Relaxed crystal structures

Al2OSe2 (R-3m), relaxed in rev-vdW-DF2:
{"group": "R-3m", "cell": {"a": 3.776, "c": 26.831}, "sites": [["Al", "6c", 0, 0, 0.063], ["Se", "6c", 0, 0, 0.229], ["O", "3a", 0, 0, 0]]}

Ga2OSe2 (R-3m), relaxed in rev-vdW-DF2:
{"group": "R-3m", "cell": {"a": 3.815, "c": 27.183}, "sites": [["Ga", "6c", 0, 0, 0.0649], ["Se", "6c", 0, 0, 0.2273], ["O", "3a", 0, 0, 0]]}

Tl2SrO2 (R-3m), relaxed in rev-vdW-DF2:
{"group": "R-3m", "cell": {"a": 3.635, "c": 27.576}, "sites": [["O", "6c", 0, 0, 0.3844], ["Tl", "6c", 0, 0, 0.2264], ["Sr", "3a", 0, 0, 0]]}

Tl2SrS2 (R-3m), relaxed in rev-vdW-DF2:
{"group": "R-3m", "cell": {"a": 4.244, "c": 28.402}, "sites": [["S", "6c", 0, 0, 0.3933], ["Tl", "6c", 0, 0, 0.2148], ["Sr", "3a", 0, 0, 0]]}

Tl2BaO2 (R-3m), relaxed in rev-vdW-DF2:
{"group": "R-3m", "cell": {"a": 3.788, "c": 27.556}, "sites": [["O", "6c", 0, 0, 0.3895], ["Tl", "6c", 0, 0, 0.2233], ["Ba", "3a", 0, 0, 0]]}

Tl2CaO2 (R-3m), relaxed in rev-vdW-DF2:
{"group": "R-3m", "cell": {"a": 3.483, "c": 27.666}, "sites": [["O", "6c", 0, 0, 0.3797], ["Tl", "6c", 0, 0, 0.2293], ["Ca", "3a", 0, 0, 0]]}

Lu2S3 (R-3m), relaxed in rev-vdW-DF2:
{"group": "R-3m", "cell": {"a": 3.876, "c": 27.232}, "sites": [["Lu", "6c", 0, 0, 0.3978], ["S", "6c", 0, 0, 0.2229], ["S", "3a", 0, 0, 0]]}

Lu2SeS2 (R-3m), relaxed in rev-vdW-DF2:
{"group": "R-3m", "cell": {"a": 3.939, "c": 27.738}, "sites": [["Lu", "6c", 0, 0, 0.4009], ["S", "6c", 0, 0, 0.2223], ["Se", "3a", 0, 0, 0]]}

Lu2TeS2 (R-3m), relaxed in rev-vdW-DF2:
{"group": "R-3m", "cell": {"a": 4.04, "c": 28.537}, "sites": [["Lu", "6c", 0, 0, 0.4061], ["S", "6c", 0, 0, 0.221], ["Te", "3a", 0, 0, 0]]}

Si2ON2 (R-3m), relaxed in rev-vdW-DF2:
{"group": "R-3m", "cell": {"a": 2.909, "c": 21.51}, "sites": [["Si", "6c", 0, 0, 0.076], ["N", "6c", 0, 0, 0.2344], ["O", "3a", 0, 0, 0]]}

Tl2SrO2 (P63mc), relaxed in rev-vdW-DF2:
{"group": "P6_3mc", "cell": {"a": 3.632, "c": 18.452}, "sites": [["Sr", "2b", "1/3", "2/3", 0.25], ["Tl", "2a", 0, 0, 0.0901], ["Tl", "2b", "1/3", "2/3", 0.91], ["O", "2b", "1/3", "2/3", 0.6736], ["O", "2a", 0, 0, 0.3265]]}

Tl2SrO2 (P63/mmc), relaxed in rev-vdW-DF2:
{"group": "P6_3/mmc", "cell": {"a": 3.571, "c": 18.906}, "sites": [["Sr", "2c", "1/3", "2/3", 0.25], ["O", "4e", 0, 0, 0.1715], ["Tl", "4f", "1/3", "2/3", 0.5891]]}
